Relaxed structures from a DFT study of NbCl5 adsorbed on hydroxylated α-Al2O3(0001), with 15.3 bridging OH per nm²

They can include metastable forms and reference structures, such as a clean host or a free molecule. Learned potentials proposed many of the starting structures, and made any amorphous part.

A slab (Al49Cl5H21NbO84), relaxed in r2SCAN+rVV10 with the first 35 atoms held:
160
Lattice="12.5758 0 0 -6.2879 10.891 0 0 0 28" pbc="T T F"
Al 0.001 0 5
Al 8.085 1.556 5
Al 3.594 3.112 5
Al -0.897 4.668 5
Al 7.187 6.224 5
Al 2.696 7.78 5
Al -1.796 9.335 5
O 11.002 0.59 5.137
O 1.299 1.069 5.137
O 3.871 1.453 5.137
O 6.511 2.146 5.137
O 9.383 2.625 5.137
O -0.621 3.009 5.137
O 2.019 3.702 5.137
O 4.892 4.181 5.137
O 7.464 4.565 5.137
O -2.472 5.258 5.137
O 0.401 5.737 5.137
O 2.972 6.121 5.137
O 5.612 6.814 5.137
O -4.091 7.293 5.137
O -1.519 7.677 5.137
O 1.121 8.369 5.137
O 3.994 8.848 5.137
O 6.565 9.233 5.137
O -3.37 9.925 5.137
O -0.498 10.404 5.137
O 2.074 10.789 5.137
Al 5.391 1.038 6.002
Al 0.899 2.594 6.002
Al 8.984 4.149 6.002
Al 4.492 5.705 6.002
Al 0.001 7.261 6.002
Al -4.49 8.817 6.002
Al 3.594 10.373 6.002
Al 2.696 0.52 6.278
Al 10.777 2.075 6.277
Al 6.29 3.632 6.282
Al 1.799 5.189 6.278
Al -2.695 6.74 6.283
Al 5.39 8.296 6.281
Al 0.902 9.854 6.282
O 4.28 0.057 7.289
O 6.785 0.549 7.288
O 9.595 0.929 7.277
O -0.226 1.624 7.266
O 2.296 2.115 7.272
O 5.106 2.483 7.276
O 7.869 3.175 7.277
O 10.381 3.672 7.274
O 0.61 4.047 7.277
O 3.376 4.732 7.274
O 5.893 5.226 7.276
O 8.7 5.603 7.275
O -1.113 6.294 7.28
O 1.4 6.78 7.274
O 4.211 7.153 7.276
O 6.973 7.847 7.28
O -3.093 8.351 7.295
O -0.278 8.72 7.289
O 2.482 9.397 7.279
O 4.991 9.89 7.272
O -4.767 10.271 7.292
Al 12.558 0.001 8.138
Al 3.593 3.115 8.145
Al 8.089 1.554 8.155
Al -0.907 4.672 8.153
Al 7.19 6.222 8.155
Al 2.702 7.771 8.152
Al -1.784 9.332 8.158
Al 5.398 1.039 8.618
Al 0.878 2.623 8.589
Al 8.981 4.145 8.613
Al 4.497 5.699 8.614
Al 0.01 7.253 8.615
Al -4.492 8.813 8.62
Al 3.584 10.363 8.615
O 1.058 0.982 9.413
O 3.86 1.644 9.444
O 4.711 4.06 9.448
O -1.522 7.902 9.45
O 8.355 0.111 9.468
O 11.175 0.466 9.466
O 6.709 2.028 9.456
O 9.2 2.511 9.46
O -0.63 3.232 9.458
O 2.21 3.571 9.46
O 7.468 4.79 9.46
O -2.286 5.143 9.459
O 0.223 5.622 9.465
O 2.977 6.33 9.461
O 5.804 6.698 9.464
O 8.304 7.187 9.46
O 1.321 8.249 9.454
O 3.818 8.732 9.463
O 6.568 9.46 9.461
O -3.152 9.856 9.528
O -0.705 10.322 9.55
Al 2.584 0.567 10.24
Al 10.774 2.066 10.391
Al 6.307 3.631 10.393
Al 1.814 5.162 10.395
Al -2.692 6.726 10.394
Al 5.398 8.287 10.396
Al 0.93 9.833 10.401
Al 12.541 0.006 10.722
Al 8.059 1.57 10.73
Al 3.617 3.109 10.724
Al -0.911 4.678 10.723
Al 7.17 6.239 10.735
Al 2.687 7.777 10.724
Al -1.768 9.293 10.748
O 2.558 1.896 11.534
O 5.161 2.647 11.496
O -2.953 8.229 11.549
O -0.22 8.811 11.52
O -4.72 10.463 11.514
O 6.938 0.427 11.637
O 9.601 1.09 11.566
O -0.418 1.534 11.61
H 0.298 2.189 11.635
O 7.677 3.097 11.616
O -2.047 3.55 11.596
O 0.631 4.176 11.566
O 3.174 4.614 11.622
O 6.034 5.113 11.594
O 8.713 5.772 11.569
O -1.32 6.196 11.613
O 1.561 6.643 11.604
O 4.228 7.314 11.566
O 6.773 7.769 11.619
H 7.528 8.38 11.643
O 2.293 9.306 11.614
O 5.154 9.772 11.618
H 8.436 3.702 11.652
H 3.933 5.219 11.677
H -0.575 6.817 11.658
H 3.049 9.915 11.658
H 5.248 0.329 12.103
H 5.332 2.668 12.441
H -4.614 10.744 12.431
O -1.84 10.692 12.404
H 7.32 0.137 12.475
H 9.763 1.31 12.483
H 2.587 1.73 12.481
H -1.715 3.296 12.459
H 0.792 4.432 12.476
H 6.34 4.819 12.455
H 8.897 5.978 12.486
H 1.914 6.39 12.46
H 4.395 7.534 12.482
H -2.769 8.029 12.474
H -0.008 8.92 12.454
H 5.518 9.502 12.465
Cl 2.177 0.739 14.427
Cl 5.345 1.946 14.474
Cl -2.877 8.525 14.54
Cl 0.267 9.71 14.49
Nb -1.908 10.677 14.451
Cl -1.913 10.743 16.77

A slab (Al49Cl5H21NbO84), relaxed in r2SCAN+rVV10 with the first 35 atoms held:
160
Lattice="12.5758 0 0 -6.2879 10.891 0 0 0 28" pbc="T T F"
Al 0.001 0 5
Al 8.085 1.556 5
Al 3.594 3.112 5
Al -0.897 4.668 5
Al 7.187 6.224 5
Al 2.696 7.78 5
Al -1.796 9.335 5
O 11.002 0.59 5.137
O 1.299 1.069 5.137
O 3.871 1.453 5.137
O 6.511 2.146 5.137
O 9.383 2.625 5.137
O -0.621 3.009 5.137
O 2.019 3.702 5.137
O 4.892 4.181 5.137
O 7.464 4.565 5.137
O -2.472 5.258 5.137
O 0.401 5.737 5.137
O 2.972 6.121 5.137
O 5.612 6.814 5.137
O -4.091 7.293 5.137
O -1.519 7.677 5.137
O 1.121 8.369 5.137
O 3.994 8.848 5.137
O 6.565 9.233 5.137
O -3.37 9.925 5.137
O -0.498 10.404 5.137
O 2.074 10.789 5.137
Al 5.391 1.038 6.002
Al 0.899 2.594 6.002
Al 8.984 4.149 6.002
Al 4.492 5.705 6.002
Al 0.001 7.261 6.002
Al -4.49 8.817 6.002
Al 3.594 10.373 6.002
Al 2.695 0.517 6.284
Al 10.78 2.072 6.281
Al 6.292 3.631 6.282
Al 1.798 5.188 6.279
Al -2.697 6.743 6.278
Al 5.391 8.299 6.283
Al 0.9 9.856 6.278
O 4.277 0.071 7.28
O 6.79 0.557 7.274
O 9.6 0.93 7.276
O -0.213 1.624 7.28
O 2.297 2.128 7.295
O 5.112 2.497 7.289
O 7.871 3.174 7.28
O 10.381 3.667 7.273
O 0.622 4.048 7.292
O 3.381 4.725 7.289
O 5.887 5.217 7.288
O 8.697 5.596 7.278
O -1.124 6.292 7.266
O 1.397 6.783 7.272
O 4.207 7.151 7.277
O 6.971 7.843 7.277
O -3.093 8.34 7.274
O -0.288 8.715 7.277
O 2.478 9.399 7.274
O 4.995 9.894 7.276
O -4.774 10.27 7.275
Al -0.916 4.668 8.139
Al 2.695 7.783 8.145
Al 8.092 1.548 8.152
Al 3.605 3.109 8.159
Al 7.19 6.222 8.156
Al -1.805 9.34 8.154
Al -6.284 10.89 8.156
Al 5.399 1.03 8.615
Al 0.897 2.59 8.62
Al 8.973 4.139 8.616
Al 4.5 5.707 8.618
Al -0.02 7.291 8.59
Al -4.493 8.812 8.613
Al 3.599 10.367 8.615
O 0.16 5.65 9.414
O 2.962 6.312 9.444
O 3.813 8.728 9.448
O 8.367 0.107 9.461
O 11.193 0.475 9.465
O 1.118 0.964 9.461
O 3.867 1.679 9.45
O 6.71 2.026 9.454
O 9.208 2.509 9.463
O -0.617 3.237 9.463
O 2.237 3.634 9.529
O 7.457 4.779 9.469
O -2.299 5.134 9.466
O 5.811 6.696 9.457
O 8.302 7.179 9.46
O -1.528 7.899 9.458
O 1.312 8.24 9.459
O 6.57 9.457 9.46
O -3.184 9.811 9.46
O -0.676 10.29 9.466
O 4.684 4.099 9.55
Al 1.686 5.236 10.242
Al 2.698 0.503 10.395
Al 10.787 2.064 10.397
Al 6.319 3.61 10.401
Al -2.701 6.734 10.392
Al 5.409 8.299 10.393
Al 0.915 9.831 10.395
Al 12.56 0.016 10.735
Al 8.076 1.554 10.725
Al 3.62 3.071 10.75
Al -0.933 4.674 10.723
Al 7.161 6.238 10.731
Al 2.719 7.778 10.723
Al -1.809 9.346 10.724
O 5.169 2.589 11.52
O 0.67 4.241 11.517
O 1.659 6.566 11.532
O 4.262 7.314 11.496
O 6.95 0.42 11.604
O 9.617 1.091 11.566
O -0.413 1.545 11.62
O 2.437 2.006 11.55
H 0.342 2.157 11.645
O 7.682 3.083 11.614
O -2.033 3.549 11.619
O 6.039 5.095 11.637
O 8.703 5.758 11.566
O -1.317 6.202 11.611
H -0.601 6.857 11.636
O 6.778 7.764 11.616
O -2.946 8.218 11.596
O -0.267 8.844 11.567
O 2.276 9.283 11.623
O 5.136 9.781 11.595
O -4.761 10.44 11.569
O -2.218 10.864 11.614
H 4.815 0.595 11.658
H 8.438 3.692 11.658
H 7.538 8.369 11.653
H 3.035 9.888 11.677
H 4.346 5.001 12.102
H 0.773 4.527 12.433
O 3.547 4.471 12.402
H 4.433 7.338 12.441
H 7.302 0.168 12.461
H 9.784 1.31 12.482
H 2.616 1.808 12.476
H 5.38 2.697 12.454
H -1.669 3.279 12.466
H 6.42 4.804 12.475
H 8.864 5.978 12.484
H 1.684 6.402 12.48
H -2.614 7.964 12.46
H -0.106 9.098 12.476
H 5.442 9.486 12.456
H -4.577 10.644 12.487
Cl 1.289 5.445 14.428
Cl 2.474 2.326 14.538
Cl 5.64 3.464 14.494
Nb 3.479 4.462 14.45
Cl 4.473 6.607 14.469
Cl 3.476 4.531 16.769

A slab (Al49Cl5H21NbO84), relaxed in r2SCAN+rVV10 with the first 35 atoms held:
160
Lattice="12.5758 0 0 -6.2879 10.891 0 0 0 28" pbc="T T F"
Al 0.001 0 5
Al 8.085 1.556 5
Al 3.594 3.112 5
Al -0.897 4.668 5
Al 7.187 6.224 5
Al 2.696 7.78 5
Al -1.796 9.335 5
O 11.002 0.59 5.137
O 1.299 1.069 5.137
O 3.871 1.453 5.137
O 6.511 2.146 5.137
O 9.383 2.625 5.137
O -0.621 3.009 5.137
O 2.019 3.702 5.137
O 4.892 4.181 5.137
O 7.464 4.565 5.137
O -2.472 5.258 5.137
O 0.401 5.737 5.137
O 2.972 6.121 5.137
O 5.612 6.814 5.137
O -4.091 7.293 5.137
O -1.519 7.677 5.137
O 1.121 8.369 5.137
O 3.994 8.848 5.137
O 6.565 9.233 5.137
O -3.37 9.925 5.137
O -0.498 10.404 5.137
O 2.074 10.789 5.137
Al 5.391 1.038 6.002
Al 0.899 2.594 6.002
Al 8.984 4.149 6.002
Al 4.492 5.705 6.002
Al 0.001 7.261 6.002
Al -4.49 8.817 6.002
Al 3.594 10.373 6.002
Al 2.697 0.519 6.279
Al 10.777 2.076 6.276
Al 6.29 3.631 6.282
Al 1.799 5.189 6.279
Al -2.695 6.741 6.285
Al 5.39 8.296 6.281
Al 0.901 9.853 6.282
O 4.279 0.058 7.291
O 6.785 0.55 7.287
O 9.596 0.93 7.274
O -0.225 1.625 7.265
O 2.298 2.116 7.273
O 5.105 2.483 7.277
O 7.87 3.176 7.276
O 10.381 3.673 7.274
O 0.611 4.048 7.278
O 3.376 4.731 7.277
O 5.892 5.224 7.277
O 8.7 5.603 7.277
O -1.114 6.295 7.282
O 1.4 6.78 7.275
O 4.211 7.152 7.277
O 6.974 7.845 7.279
O -3.092 8.35 7.297
O -0.279 8.719 7.291
O 2.482 9.396 7.277
O 4.99 9.891 7.27
O -4.766 10.271 7.291
Al 12.558 0.001 8.135
Al 3.595 3.114 8.146
Al 8.09 1.554 8.151
Al -0.907 4.673 8.154
Al 7.189 6.222 8.156
Al 2.701 7.771 8.153
Al -1.784 9.333 8.167
Al 5.4 1.036 8.618
Al 0.877 2.625 8.588
Al 8.981 4.147 8.613
Al 4.496 5.698 8.616
Al 0.008 7.255 8.618
Al -4.493 8.814 8.62
Al 3.585 10.363 8.613
O 1.06 0.986 9.409
O 8.359 0.113 9.456
O 11.175 0.469 9.463
O 3.867 1.642 9.454
O 6.705 2.035 9.453
O 9.201 2.514 9.459
O -0.631 3.233 9.457
O 2.21 3.567 9.465
O 4.711 4.057 9.456
O 7.468 4.79 9.462
O -2.287 5.145 9.461
O 0.223 5.622 9.466
O 2.977 6.329 9.463
O 5.803 6.696 9.465
O 8.305 7.19 9.467
O -1.522 7.902 9.463
O 1.321 8.251 9.456
O 3.818 8.733 9.462
O 6.561 9.458 9.45
O -3.15 9.851 9.529
O -0.707 10.315 9.544
Al 2.583 0.565 10.237
Al 10.776 2.068 10.392
Al 6.305 3.626 10.397
Al 1.812 5.164 10.397
Al -2.693 6.729 10.399
Al 5.398 8.287 10.394
Al 0.932 9.841 10.399
Al 12.536 0.006 10.715
Al 8.065 1.573 10.72
Al 3.61 3.107 10.726
Al -0.912 4.678 10.724
Al 7.169 6.237 10.733
Al 2.687 7.781 10.726
Al -1.771 9.3 10.767
O 5.153 2.637 11.532
O -0.211 8.817 11.528
O -4.723 10.457 11.468
O 6.931 0.435 11.579
O 9.603 1.09 11.56
O -0.418 1.531 11.609
O 2.545 1.893 11.556
H 0.311 2.171 11.645
O 7.676 3.094 11.617
O -2.048 3.55 11.597
O 0.631 4.18 11.565
O 3.175 4.614 11.625
O 6.036 5.108 11.599
O 8.711 5.771 11.571
O -1.32 6.195 11.614
O 1.562 6.644 11.607
O 4.228 7.313 11.566
O 6.772 7.765 11.619
O -2.949 8.229 11.593
H 7.532 8.37 11.648
O 2.292 9.308 11.617
O 5.156 9.77 11.617
H 8.434 3.701 11.653
H 3.932 5.223 11.676
H -0.571 6.811 11.663
H 3.043 9.922 11.667
H 5.159 0.389 12.087
H -4.596 10.636 12.405
O -1.871 10.678 12.376
H 7.253 0.194 12.456
H 9.757 1.302 12.481
H 2.772 1.709 12.473
H 5.279 2.784 12.471
H -1.713 3.292 12.459
H 0.796 4.422 12.477
H 6.365 4.828 12.457
H 8.89 5.987 12.487
H 1.918 6.387 12.46
H 4.394 7.542 12.48
H -2.664 7.983 12.483
H 0.001 8.899 12.46
H 5.526 9.503 12.463
Cl 4.031 2.049 14.441
Cl -1.64 8.229 14.424
Cl -4.287 10.244 14.447
Nb -1.947 10.583 14.45
Cl 0.408 10.828 14.552
Cl -1.975 10.607 16.764

A slab (Al49Cl5H21NbO84), relaxed in r2SCAN+rVV10 with the first 35 atoms held:
160
Lattice="12.5758 0 0 -6.2879 10.891 0 0 0 28" pbc="T T F"
Al 0.001 0 5
Al 8.085 1.556 5
Al 3.594 3.112 5
Al -0.897 4.668 5
Al 7.187 6.224 5
Al 2.696 7.78 5
Al -1.796 9.335 5
O 11.002 0.59 5.137
O 1.299 1.069 5.137
O 3.871 1.453 5.137
O 6.511 2.146 5.137
O 9.383 2.625 5.137
O -0.621 3.009 5.137
O 2.019 3.702 5.137
O 4.892 4.181 5.137
O 7.464 4.565 5.137
O -2.472 5.258 5.137
O 0.401 5.737 5.137
O 2.972 6.121 5.137
O 5.612 6.814 5.137
O -4.091 7.293 5.137
O -1.519 7.677 5.137
O 1.121 8.369 5.137
O 3.994 8.848 5.137
O 6.565 9.233 5.137
O -3.37 9.925 5.137
O -0.498 10.404 5.137
O 2.074 10.789 5.137
Al 5.391 1.038 6.002
Al 0.899 2.594 6.002
Al 8.984 4.149 6.002
Al 4.492 5.705 6.002
Al 0.001 7.261 6.002
Al -4.49 8.817 6.002
Al 3.594 10.373 6.002
Al 2.695 0.517 6.284
Al 10.78 2.072 6.281
Al 6.292 3.631 6.282
Al 1.798 5.188 6.279
Al -2.697 6.743 6.277
Al 5.391 8.299 6.283
Al 0.9 9.856 6.278
O 4.277 0.07 7.281
O 6.79 0.557 7.275
O 9.6 0.929 7.276
O -0.213 1.623 7.28
O 2.297 2.127 7.295
O 5.112 2.497 7.289
O 7.871 3.173 7.28
O 10.381 3.667 7.272
O 0.622 4.047 7.292
O 3.382 4.725 7.29
O 5.887 5.217 7.288
O 8.697 5.596 7.277
O -1.124 6.292 7.266
O 1.398 6.783 7.272
O 4.207 7.151 7.277
O 6.971 7.843 7.277
O -3.093 8.34 7.274
O -0.288 8.715 7.277
O 2.477 9.399 7.274
O 4.995 9.893 7.276
O -4.773 10.27 7.275
Al -0.916 4.668 8.138
Al 2.695 7.783 8.146
Al 8.092 1.548 8.152
Al 3.606 3.109 8.159
Al 7.19 6.222 8.155
Al -1.805 9.34 8.154
Al -6.284 10.889 8.156
Al 5.4 1.029 8.615
Al 0.898 2.59 8.62
Al 8.974 4.139 8.615
Al 4.5 5.707 8.618
Al -0.02 7.291 8.589
Al -4.492 8.813 8.613
Al 3.599 10.367 8.615
O 0.161 5.65 9.413
O 2.962 6.311 9.445
O 3.813 8.727 9.449
O 8.367 0.107 9.462
O 11.193 0.474 9.464
O 1.118 0.964 9.461
O 3.869 1.679 9.452
O 6.71 2.026 9.454
O 9.208 2.509 9.463
O -0.618 3.236 9.46
O 2.239 3.633 9.528
O 7.458 4.779 9.468
O -2.299 5.134 9.466
O 5.811 6.697 9.456
O 8.302 7.179 9.46
O -1.528 7.899 9.458
O 1.312 8.238 9.462
O 6.571 9.458 9.46
O -3.184 9.812 9.46
O -0.675 10.29 9.466
O 4.685 4.099 9.551
Al 1.686 5.233 10.24
Al 2.697 0.503 10.395
Al 10.788 2.063 10.396
Al 6.321 3.611 10.401
Al -2.7 6.734 10.392
Al 5.409 8.299 10.393
Al 0.916 9.83 10.396
Al 12.56 0.016 10.735
Al 8.077 1.554 10.725
Al -0.933 4.673 10.722
Al 7.162 6.239 10.729
Al 2.718 7.776 10.725
Al -1.809 9.347 10.724
Al 3.622 3.07 10.75
O 5.17 2.59 11.525
O 0.67 4.236 11.509
O 1.661 6.561 11.539
O 4.264 7.313 11.496
O 6.951 0.419 11.605
O 9.617 1.091 11.566
O -0.413 1.546 11.619
O 2.437 2.008 11.552
H 0.342 2.157 11.642
O 7.683 3.083 11.613
O -2.033 3.549 11.618
O 6.039 5.096 11.633
O 8.703 5.758 11.565
O -1.316 6.201 11.611
H -0.6 6.855 11.637
O 6.779 7.765 11.616
O -2.946 8.218 11.596
O -0.268 8.844 11.568
O 2.276 9.281 11.623
O 5.136 9.78 11.595
O -4.761 10.441 11.57
O -2.218 10.864 11.614
H 4.815 0.595 11.661
H 8.439 3.692 11.658
H 7.538 8.37 11.653
H 3.036 9.886 11.678
H 4.353 4.999 12.101
H 0.777 4.509 12.428
O 3.554 4.471 12.406
H 4.431 7.341 12.441
H 7.304 0.167 12.461
H 9.785 1.311 12.482
H 2.627 1.805 12.475
H 5.386 2.704 12.457
H -1.669 3.279 12.465
H 6.417 4.809 12.474
H 8.864 5.976 12.484
H 1.697 6.388 12.484
H -2.614 7.964 12.46
H -0.106 9.1 12.477
H 5.443 9.486 12.456
H -4.579 10.648 12.487
Cl 1.257 5.316 14.427
Cl 2.629 2.257 14.545
Cl 5.71 3.579 14.483
Nb 3.495 4.454 14.452
Cl 4.365 6.653 14.482
Cl 3.488 4.514 16.771

A slab (Al49Cl5H21NbO84), relaxed in r2SCAN+rVV10 with the first 35 atoms held:
160
Lattice="12.5758 0 0 -6.2879 10.891 0 0 0 28" pbc="T T F"
Al 0.001 0 5
Al 8.085 1.556 5
Al 3.594 3.112 5
Al -0.897 4.668 5
Al 7.187 6.224 5
Al 2.696 7.78 5
Al -1.796 9.335 5
O 11.002 0.59 5.137
O 1.299 1.069 5.137
O 3.871 1.453 5.137
O 6.511 2.146 5.137
O 9.383 2.625 5.137
O -0.621 3.009 5.137
O 2.019 3.702 5.137
O 4.892 4.181 5.137
O 7.464 4.565 5.137
O -2.472 5.258 5.137
O 0.401 5.737 5.137
O 2.972 6.121 5.137
O 5.612 6.814 5.137
O -4.091 7.293 5.137
O -1.519 7.677 5.137
O 1.121 8.369 5.137
O 3.994 8.848 5.137
O 6.565 9.233 5.137
O -3.37 9.925 5.137
O -0.498 10.404 5.137
O 2.074 10.789 5.137
Al 5.391 1.038 6.002
Al 0.899 2.594 6.002
Al 8.984 4.149 6.002
Al 4.492 5.705 6.002
Al 0.001 7.261 6.002
Al -4.49 8.817 6.002
Al 3.594 10.373 6.002
Al 2.697 0.519 6.28
Al 10.778 2.077 6.282
Al 6.29 3.633 6.278
Al 1.796 5.189 6.282
Al -2.695 6.742 6.283
Al 5.388 8.295 6.283
Al 0.9 9.852 6.279
O 4.274 0.064 7.279
O 6.793 0.56 7.274
O 9.602 0.931 7.277
O -0.207 1.618 7.294
O 2.294 2.108 7.288
O 5.112 2.492 7.265
O 7.871 3.178 7.276
O 10.383 3.67 7.276
O 0.612 4.042 7.278
O 3.376 4.734 7.274
O 5.889 5.228 7.273
O 8.696 5.602 7.277
O -1.117 6.29 7.28
O 1.395 6.781 7.277
O 4.203 7.155 7.275
O 6.967 7.852 7.289
O -3.096 8.344 7.283
O -0.285 8.711 7.273
O 2.478 9.401 7.278
O 4.996 9.889 7.287
O -4.78 10.269 7.289
Al 3.605 3.123 8.143
Al -1.789 9.332 8.148
Al 6.286 10.883 8.147
Al 8.093 1.558 8.15
Al -0.9 4.669 8.154
Al 7.18 6.222 8.155
Al 2.69 7.775 8.156
Al 5.416 1.038 8.593
Al 0.898 2.597 8.615
Al 8.975 4.16 8.61
Al 4.482 5.71 8.615
Al -0.01 7.261 8.616
Al -4.499 8.806 8.624
Al 3.582 10.363 8.615
O 3.903 1.708 9.415
O -0.687 10.296 9.448
O 8.36 0.123 9.462
O 11.185 0.491 9.457
O 1.123 0.925 9.524
O 6.7 2.033 9.459
O 9.192 2.523 9.455
O -0.624 3.226 9.464
O 2.205 3.591 9.456
O 4.703 4.081 9.462
O 7.455 4.783 9.46
O -2.291 5.146 9.465
O 0.208 5.627 9.464
O 2.959 6.341 9.462
O 5.787 6.699 9.46
O 8.291 7.179 9.466
O -1.537 7.906 9.46
O 1.294 8.258 9.463
O 3.798 8.731 9.458
O 6.576 9.455 9.524
O -3.219 9.831 9.485
Al 2.795 0.591 10.285
Al 10.751 2.1 10.368
Al 6.285 3.62 10.397
Al 1.79 5.186 10.395
Al -2.705 6.739 10.41
Al 5.362 8.265 10.42
Al 0.894 9.853 10.396
Al 8.059 1.571 10.725
Al 3.574 3.16 10.729
Al -0.919 4.7 10.73
Al 7.152 6.22 10.723
Al 2.652 7.794 10.733
Al -1.818 9.349 10.723
Al 6.208 10.88 10.71
O 4.056 0.002 11.549
O 2.427 1.981 11.517
O 6.929 0.448 11.598
O 9.615 1.122 11.568
O -0.396 1.574 11.585
H 0.375 2.181 11.56
O 5.101 2.64 11.554
O 7.656 3.09 11.619
O -2.059 3.568 11.586
O 0.618 4.193 11.559
O 3.153 4.658 11.628
O 6.013 5.09 11.586
O 8.693 5.765 11.574
O -1.333 6.21 11.625
O 1.515 6.664 11.596
O 4.179 7.313 11.582
O 6.696 7.697 11.632
O -2.972 8.234 11.573
O -0.286 8.886 11.566
O 2.254 9.32 11.618
O 5.051 9.783 11.554
H 4.788 0.633 11.65
H 8.395 3.721 11.651
H 3.894 5.286 11.674
H -0.591 6.835 11.673
H 3.023 9.914 11.65
H 7.434 8.292 11.819
H 2.61 1.728 12.429
H 7.266 0.179 12.456
H 9.722 1.332 12.497
H 5.261 2.827 12.479
H -1.801 3.369 12.488
H 0.817 4.365 12.48
H 6.324 4.862 12.464
H 8.852 5.993 12.491
H 1.852 6.412 12.46
H 4.38 7.537 12.494
H -2.757 8.073 12.494
H -0.122 9.092 12.486
H 5.235 9.575 12.48
Cl -4.868 10.353 12.491
H -0.609 1.291 12.964
O 11.886 1.029 13.972
Cl 5.435 8.985 14.688
Cl 2.07 1.843 14.846
Nb 0.497 0.057 14.982
Cl -3.97 9.505 15.448
Cl -0.214 0.499 17.091
